Relaxed structures from a DFT study of the aqueous equilibrium [SiF2(OH)2(H2O)] ⇌ [SiF2(OH)3]⁻ + H⁺

They can include metastable forms and fragments. Learned potentials proposed many of the starting structures.

A dissolved species (2 F, 2 H, 2 O and 1 Si atoms, singlet), relaxed in B3LYP-D4 in a continuum of water:
7
pbc="F F F"
Si -0.033 0.096 0.131
F 0.506 -0.096 1.624
F -0.94 1.409 0.228
O 1.171 0.279 -0.916
O -0.88 -1.175 -0.366
H 1.836 0.978 -0.817
H -1.659 -1.492 0.117

A dissolved species (2 F, 2 H, 2 O and 1 Si atoms, singlet), relaxed in B3LYP-D4 in a continuum of water:
7
pbc="F F F"
Si -0.007 0.243 -0.203
F -1.489 0.843 -0.258
F 0.715 0.847 -1.491
O -0.051 -1.364 -0.229
O 0.82 0.795 1.059
H -0.621 -1.857 -0.841
H 0.634 0.493 1.962

A dissolved species (2 F, 2 H, 2 O and 1 Si atoms, singlet), relaxed in B3LYP-D4 in a continuum of water:
7
pbc="F F F"
Si -0.239 -0.299 0.152
F -0.322 -1.811 -0.348
F -1.281 -0.191 1.355
O -0.78 0.733 -0.958
O 1.278 -0.111 0.654
H -0.276 0.919 -1.766
H 1.62 0.76 0.912

A dissolved species (2 F, 2 H, 2 O and 1 Si atoms, singlet), relaxed in B3LYP-D4 in a continuum of water:
7
pbc="F F F"
Si 0.203 -0.289 0.231
F 1.346 -0.593 1.295
F -0.448 -1.705 -0.13
O -0.871 0.64 0.988
O 0.945 0.328 -1.057
H -1.637 1.021 0.529
H 0.461 0.597 -1.854

A dissolved species (2 F, 4 H, 3 O and 1 Si atoms, singlet), relaxed in B3LYP-D4 in a continuum of water:
10
pbc="F F F"
Si 0.419 -0.052 0.27
F 0.774 1.329 1.041
F 1.622 -0.921 1.025
O -0.857 -0.902 0.865
O 0.96 -0.248 -1.27
O -0.956 1.091 -0.629
H -0.621 -1.636 1.453
H 1.734 -0.823 -1.363
H -1.62 1.495 -0.043
H -1.455 0.665 -1.348

A dissolved species with 12 outer waters (2 F, 26 H, 14 O and 1 Si atoms, singlet), relaxed in B3LYP-D4 in a continuum of water:
43
pbc="F F F"
Si 0.35 -1.377 1.714
F 0.613 -2.958 1.677
F -0.247 -1.125 3.184
O 1.763 -0.658 1.527
O -0.732 -0.953 0.609
H 1.898 0.373 1.565
H -1.69 -1.289 0.611
O -0.469 -0.59 -3.805
H -0.368 -1.53 -3.592
H -0.409 -0.12 -2.935
O 4.202 -1.936 1.306
H 4.195 -2.405 0.457
H 3.319 -1.504 1.363
O -0.534 0.862 -1.469
H -0.581 0.229 -0.718
H -1.457 1.192 -1.591
O 6.106 0.027 1.382
H 5.434 -0.697 1.313
H 6.544 0.048 0.517
O -3.185 -1.765 0.618
H -3.342 -2.499 0.003
H -3.777 -1.018 0.316
O -4.71 0.273 -0.197
H -4.911 0.88 0.531
H -4.176 0.804 -0.839
O 1.141 2.867 -0.701
H 0.539 2.15 -1.028
H 1.82 2.961 -1.385
O -3.049 0.189 -4.34
H -2.139 -0.183 -4.214
H -3.641 -0.578 -4.341
O 4.771 2.365 1.841
H 5.279 1.526 1.692
H 5.02 2.658 2.731
O 2.104 1.836 1.635
H 1.801 2.242 0.783
H 3.071 2.041 1.712
O -3.329 -2.467 3.322
H -4.196 -2.864 3.487
H -3.338 -2.236 2.367
O -3.145 1.586 -2.018
H -3.198 1.123 -2.897
H -3.347 2.518 -2.194

A dissolved species with 12 outer waters (2 F, 28 H, 15 O and 1 Si atoms, singlet), relaxed in B3LYP-D4 in a continuum of water:
46
pbc="F F F"
Si 1.199 -0.303 1.283
F 1.811 -1.705 2.045
F 1.649 0.588 2.576
O 2.214 -0.44 -0.021
O -0.341 -0.883 1.213
H 2.854 -1.206 -0.045
H -0.537 -1.79 1.566
O 0.614 1.295 0.553
H -0.05 1.826 1.113
H 0.224 1.248 -0.381
O 3.896 -2.514 -0.269
H 3.329 -3.256 0.05
H 4.035 -2.685 -1.213
O 2.112 -4.218 0.98
H 1.83 -3.4 1.436
H 1.352 -4.476 0.437
O -1.184 2.578 1.926
H -1.852 1.857 1.918
H -1.554 3.241 1.293
O -2.944 1.679 -1.146
H -2.053 1.467 -1.527
H -3.583 1.536 -1.86
O -1.268 -3.219 2.154
H -1.176 -3.96 1.537
H -2.215 -2.937 2.086
O 3.344 1.724 -1.323
H 4.098 1.362 -1.811
H 2.943 0.949 -0.862
O -0.381 1.201 -1.864
H 0.189 1.87 -2.324
H -0.059 0.322 -2.18
O 0.878 -1.162 -2.413
H 1.387 -0.996 -1.59
H 0.376 -1.972 -2.237
O -2.394 4.134 -0.009
H -2.656 3.326 -0.512
H -1.783 4.607 -0.595
O -2.769 0.32 1.297
H -2.957 0.712 0.415
H -1.874 -0.092 1.202
O 1.455 2.897 -2.914
H 2.183 2.523 -2.353
H 1.359 3.817 -2.625
O -3.799 -2.137 2.004
H -3.55 -1.229 1.699
H -4.349 -2.501 1.294

A dissolved species (2 F, 3 H, 3 O and 1 Si atoms, charge -1, singlet), relaxed in B3LYP-D4 in a continuum of water:
9
pbc="F F F"
Si -0.185 -0.229 -0.04
F -1.238 -1.541 -0.265
F 0.903 1.13 0.192
O 1.055 -1.3 0.336
O -1.186 0.353 1.178
O -0.438 0.235 -1.636
H 1.887 -0.851 0.542
H -0.859 1.175 1.57
H 0.061 1.027 -1.877

A dissolved species (2 F, 3 H, 3 O and 1 Si atoms, charge -1, singlet), relaxed in B3LYP-D4 in a continuum of water:
9
pbc="F F F"
Si -0.02 0.044 -0.085
F 0.325 -0.753 1.414
F -0.362 0.833 -1.569
O -1.434 -0.848 -0.266
O 1.419 -0.521 -0.748
O -0.044 1.505 0.746
H -1.584 -1.46 0.468
H 1.929 -1.06 -0.128
H -0.231 2.259 0.169

A dissolved species with 12 outer waters (2 F, 27 H, 15 O and 1 Si atoms, charge -1, singlet), relaxed in B3LYP-D4 in a continuum of water:
45
pbc="F F F"
Si 0.745 -0.558 -0.768
F -0.143 -2.032 -0.864
F 1.658 0.934 -0.733
O 1.999 -1.385 -0.037
O -0.439 0.102 0.23
O 0.567 -0.418 -2.422
H 2.744 -0.844 0.316
H -0.139 0.735 0.927
H 0.927 0.403 -2.834
O 2.722 2.375 1.299
H 1.928 2.228 1.861
H 2.41 2.033 0.436
O 0.983 -0.53 3.976
H 0.327 -0.768 4.649
H 1.049 -1.328 3.384
O -2.127 1.739 -1.357
H -1.58 1.241 -0.712
H -2.239 1.086 -2.088
O 4.055 -0.059 1.277
H 3.656 0.831 1.433
H 4.08 -0.48 2.149
O -2.722 -1.12 0.978
H -1.886 -0.64 0.736
H -3.27 -0.479 1.454
O 1.241 -2.648 2.31
H 1.551 -2.242 1.466
H 0.351 -2.998 2.075
O -1.2 -3.469 1.203
H -1.875 -2.793 1.41
H -0.805 -3.104 0.383
O -3.527 -2.035 -1.495
H -3.321 -1.695 -0.59
H -4.481 -1.907 -1.601
O -2.111 -0.341 -3.202
H -2.598 -0.986 -2.638
H -1.16 -0.472 -2.98
O 0.326 1.57 2.418
H -0.348 2.119 2.846
H 0.511 0.82 3.046
O 1.312 1.86 -3.778
H 2.226 2.143 -3.624
H 0.754 2.522 -3.296
O -0.324 3.52 -2.355
H -0.811 4.166 -2.889
H -1.016 2.903 -1.997
